Relaxed crystal structures

Sc3Ir4In (Im-3m), relaxed in r2SCAN:
{"group": "Im-3m", "cell": {"a": 6.416}, "sites": [["In", "2a", 0, 0, 0], ["Sc", "6b", 0, 0.5, 0.5], ["Ir", "8c", 0.25, 0.25, 0.25]]}

Sc3Rh4In (Im-3m), relaxed in r2SCAN:
{"group": "Im-3m", "cell": {"a": 6.397}, "sites": [["In", "2a", 0, 0, 0], ["Sc", "6b", 0, 0.5, 0.5], ["Rh", "8c", 0.25, 0.25, 0.25]]}

Sc3Ru4In (Im-3m), relaxed in r2SCAN:
{"group": "Im-3m", "cell": {"a": 6.392}, "sites": [["In", "2a", 0, 0, 0], ["Sc", "6b", 0, 0.5, 0.5], ["Ru", "8c", 0.25, 0.25, 0.25]]}

Sc3Ru4In (Im-3m), relaxed in revTPSS:
{"group": "Im-3m", "cell": {"a": 6.352}, "sites": [["In", "2a", 0, 0, 0], ["Sc", "6b", 0, 0.5, 0.5], ["Ru", "8c", 0.25, 0.25, 0.25]]}

Sc4Ru5In (R-3m), relaxed in r2SCAN:
{"group": "R-3m", "cell": {"a": 4.52, "c": 27.651}, "sites": [["In", "3a", 0, 0, 0], ["Ru", "6c", 0, 0, 0.0997], ["Sc", "6c", 0, 0, 0.2005], ["Ru", "6c", 0, 0, 0.2995], ["Sc", "6c", 0, 0, 0.3991], ["Ru", "3b", 0, 0, 0.5]]}

Sc2Ru3In (P-3m1), relaxed in r2SCAN:
{"group": "P-3m1", "cell": {"a": 4.544, "c": 5.474}, "sites": [["In", "1a", 0, 0, 0], ["Sc", "2d", "1/3", "2/3", 0.33], ["Ru", "1b", 0, 0, 0.5], ["Ru", "2d", "1/3", "2/3", 0.8289]]}

Sc3Os4In (Im-3m), relaxed in r2SCAN:
{"group": "Im-3m", "cell": {"a": 6.415}, "sites": [["In", "2a", 0, 0, 0], ["Sc", "6b", 0, 0.5, 0.5], ["Os", "8c", 0.25, 0.25, 0.25]]}

Sc3CoRu3In (R-3m), relaxed in r2SCAN:
{"group": "R-3m", "cell": {"a": 9.097, "c": 5.409}, "sites": [["In", "3a", 0, 0, 0], ["Co", "3b", 0, 0, 0.5], ["Sc", "9e", 0.5, 0, 0], ["Ru", "9d", 0.5, 0, 0.5]]}

Sc15Ru20In4Ga (I4/m), relaxed in r2SCAN:
{"group": "I4/m", "cell": {"a": 14.237, "c": 6.369}, "sites": [["Ga", "2a", 0, 0, 0], ["In", "8h", 0.4014, 0.7972, 0], ["Sc", "2b", 0, 0, 0.5], ["Sc", "4c", 0, 0.5, 0], ["Sc", "8h", 0.2994, 0.0998, 0], ["Sc", "8h", 0.1994, 0.9002, 0], ["Sc", "8h", 0.5997, 0.6993, 0], ["Ru", "16i", 0.1461, 0.0486, 0.2438], ["Ru", "16i", 0.35, 0.9493, 0.2491], ["Ru", "8f", 0.25, 0.25, 0.25]]}

Sc15Ru20In4Ga (P1), relaxed in r2SCAN:
{"group": "P1", "cell": {"a": 10.57, "b": 10.557, "c": 6.394, "alpha": 72.55, "beta": 72.49, "gamma": 84.88}, "sites": [["Ru", "1a", 0, 0, 0], ["Ga", "1a", 0.0973, 0.1945, 0.0826], ["In", "1a", 0.608, 0.2094, 0.5955], ["In", "1a", 0.2033, 0.4076, 0.2016], ["In", "1a", 0.8048, 0.6127, 0.7966], ["In", "1a", 0.4022, 0.8114, 0.3994], ["Sc", "1a", 0.3174, 0.1106, 0.7863], ["Sc", "1a", 0.9005, 0.3114, 0.4043], ["Sc", "1a", 0.5048, 0.5117, -0.0022], ["Sc", "1a", 0.1056, 0.7117, 0.5975], ["Sc", "1a", 0.7006, 0.909, 0.2024], ["Sc", "1a", 0.8969, 0.3199, 0.8922], ["Sc", "1a", 0.5047, 0.5119, 0.4973], ["Sc", "1a", 0.1079, 0.7063, 0.1008], ["Sc", "1a", 0.7053, 0.9109, 0.6983], ["Sc", "1a", 0.3083, 0.1079, 0.3018], ["Sc", "1a", 0.0032, 0.0071, 0.5116], ["Sc", "1a", 0.6048, 0.2111, 0.0975], ["Sc", "1a", 0.2069, 0.4157, 0.6856], ["Sc", "1a", 0.8042, 0.6103, 0.2996], ["Sc", "1a", 0.4059, 0.8108, 0.8981], ["Ru", "1a", 0.1014, 0.2039, 0.6246], ["Ru", "1a", 0.703, 0.4103, 0.6974], ["Ru", "1a", 0.7044, 0.4108, 0.1991], ["Ru", "1a", 0.3045, 0.6134, 0.2961], ["Ru", "1a", 0.3033, 0.6097, 0.8], ["Ru", "1a", 0.909, 0.8165, 0.9051], ["Ru", "1a", 0.9083, 0.816, 0.3885], ["Ru", "1a", 0.5076, 0.0102, 0.4952], ["Ru", "1a", 0.5061, 0.0108, -0.0014], ["Ru", "1a", 0.1965, 0.9201, 0.1905], ["Ru", "1a", 0.1997, 0.914, 0.7079], ["Ru", "1a", 0.8109, 0.1072, 0.8055], ["Ru", "1a", 0.8175, 0.1088, 0.2853], ["Ru", "1a", 0.4036, 0.3107, 0.3954], ["Ru", "1a", 0.403, 0.3101, 0.8981], ["Ru", "1a", 0.0052, 0.5108, -0.0022], ["Ru", "1a", 0.0046, 0.5104, 0.4959], ["Ru", "1a", 0.6055, 0.7115, 0.5975], ["Ru", "1a", 0.6062, 0.7118, 0.0979]]}
